Relaxed crystal structures

ZnP2O6 (Cc), relaxed in r2SCAN+rVV10:
{"group": "Cc", "cell": {"a": 7.599, "b": 7.552, "c": 16.078, "beta": 92.32}, "sites": [["Zn", "4a", 0, 0.1005, 0], ["Zn", "4a", 0.0704, 0.1937, 0.21], ["P", "4a", 0.1642, 0.2048, 0.7404], ["P", "4a", 0.1852, 0.4766, 0.3501], ["P", "4a", 0.4071, 0.0169, 0.9675], ["P", "4a", 0.4005, 0.2691, 0.1046], ["O", "4a", -0.0075, 0.4315, 0.3817], ["O", "4a", 0.023, 0.3047, 0.6795], ["O", "4a", 0.0975, 0.0287, 0.7655], ["O", "4a", 0.1594, 0.322, 0.8218], ["O", "4a", 0.2129, 0.3619, 0.2767], ["O", "4a", 0.2136, 0.0221, 0.9522], ["O", "4a", 0.2201, 0.1952, 0.1146], ["O", "4a", 0.315, 0.4777, 0.4211], ["O", "4a", 0.3378, 0.2128, 0.7008], ["O", "4a", 0.4275, 0.4646, 0.097], ["O", "4a", 0.4883, 0.1467, 0.5029], ["O", "4a", 0.4776, 0.1796, 0.0243]]}

Mg(NO3)2 (Pa-3), relaxed in r2SCAN+rVV10:
{"group": "Pa-3", "cell": {"a": 7.496}, "sites": [["Mg", "4a", 0, 0, 0], ["N", "8c", 0.3217, 0.3217, 0.3217], ["O", "24d", 0.4393, 0.2042, 0.3213]]}

BeP2O6 (P6222), relaxed in r2SCAN+rVV10:
{"group": "P6_222", "cell": {"a": 10.021, "c": 7.229}, "sites": [["Be", "3c", 0.5, 0, 0], ["P", "6j", 0.7194, 0.4388, 0.5], ["O", "6i", 0.6806, 0.3612, 0], ["O", "12k", 0.6412, 0.1118, -0.134]]}

BeP2O6 (P6222), relaxed in r2SCAN:
{"group": "P6_222", "cell": {"a": 10.036, "c": 7.24}, "sites": [["Be", "3c", 0.5, 0, 0], ["P", "6j", 0.7193, 0.4386, 0.5], ["O", "6i", 0.6805, 0.361, 0], ["O", "12k", 0.6411, 0.1121, -0.134]]}

BeP2O6 (P6/mcc), relaxed in r2SCAN+rVV10:
{"group": "P6/mcc", "cell": {"a": 11.249, "c": 8.799}, "sites": [["Be", "6f", 0.5, 0, 0.25], ["P", "12l", 0.6426, 0.1711, 0], ["O", "12l", 0.5286, 0.2169, 0], ["O", "24m", 0.6312, 0.0976, 0.1445]]}

BeP2O6 (Fdd2), relaxed in r2SCAN+rVV10:
{"group": "Fdd2", "cell": {"a": 38.692, "b": 9.063, "c": 9.731}, "sites": [["Be", "8a", 0, 0, 0], ["Be", "16b", 0.0943, 0.3136, -0.1279], ["P", "16b", 0.0672, 0.0239, -0.1122], ["P", "16b", 0.0533, -0.1817, 0.1055], ["P", "16b", 0.0823, 0.0262, -0.4054], ["O", "16b", 0.0759, -0.1151, -0.0187], ["O", "16b", 0.0303, 0.0677, -0.0953], ["O", "16b", 0.0172, -0.1272, 0.094], ["O", "16b", 0.094, 0.1393, -0.0884], ["O", "16b", 0.0722, 0.3447, -0.2647], ["O", "16b", 0.0725, -0.0459, -0.261], ["O", "16b", 0.0526, 0.1466, -0.4292], ["O", "16b", 0.0771, 0.4078, -0.0074], ["O", "16b", 0.1343, 0.3578, -0.148]]}

BeP2O6 (C2/c), relaxed in r2SCAN+rVV10:
{"group": "C2/c", "cell": {"a": 8.901, "b": 9.825, "c": 19.175, "beta": 92.53}, "sites": [["Be", "4e", 0, 0.0221, 0.25], ["Be", "8f", -0.328, -0.1082, 0.0611], ["P", "8f", -0.0295, -0.0924, 0.1146], ["P", "8f", 0.1764, 0.1277, 0.1434], ["P", "8f", -0.0272, -0.3816, 0.0868], ["O", "8f", 0.1087, 0.0027, 0.0979], ["O", "8f", -0.0721, -0.0728, 0.1883], ["O", "8f", 0.1272, 0.1155, 0.2162], ["O", "8f", -0.1497, -0.0761, 0.0589], ["O", "8f", -0.3575, -0.2448, 0.1049], ["O", "8f", 0.0471, -0.2385, 0.1072], ["O", "8f", -0.1479, -0.4032, 0.1453], ["O", "8f", -0.4077, 0.0159, 0.0995], ["O", "8f", -0.3933, -0.1267, -0.0175]]}

BeP2O6 (P61), relaxed in r2SCAN+rVV10:
{"group": "P6_1", "cell": {"a": 8.492, "c": 14.195}, "sites": [["Be", "6a", 0.5595, 0.1212, 0], ["P", "6a", 0.8937, 0.4487, -0.0023], ["P", "6a", 0.5577, 0.4427, 0.0033], ["O", "6a", 0.5161, 0.0646, 0.1097], ["O", "6a", 0.9406, 0.4929, 0.107], ["O", "6a", 0.5358, 0.4795, 0.1034], ["O", "6a", 0.7717, 0.5409, -0.0194], ["O", "6a", 0.4723, 0.2488, -0.0272], ["O", "6a", 0.7788, 0.2481, -0.0139]]}

BeP2O6 (C2/c), relaxed in r2SCAN+rVV10:
{"group": "C2/c", "cell": {"a": 12.991, "b": 7.75, "c": 20.445, "beta": 108.28}, "sites": [["Be", "8f", 0.1308, -0.4495, 0.2228], ["Be", "8f", 0.0801, -0.1884, -0.0142], ["P", "8f", -0.0805, -0.3274, 0.1597], ["P", "8f", 0.2484, -0.1987, 0.181], ["P", "8f", 0.0316, -0.072, 0.1028], ["P", "8f", 0.2943, -0.0623, 0.0568], ["O", "8f", 0.0093, -0.4544, 0.1695], ["O", "8f", -0.1302, -0.3087, 0.216], ["O", "8f", -0.0467, -0.1385, 0.1443], ["O", "8f", -0.1737, -0.3765, 0.0901], ["O", "8f", 0.17, 0.3676, 0.2558], ["O", "8f", 0.2106, -0.3787, 0.1828], ["O", "8f", 0.1485, -0.0661, 0.1601], ["O", "8f", 0.1805, -0.0471, 0.0104], ["O", "8f", 0.2982, -0.1883, 0.1193], ["O", "8f", 0.0295, -0.202, 0.0486], ["O", "8f", 0.1222, -0.3753, -0.0268], ["O", "8f", -0.0034, -0.1108, -0.0836]]}
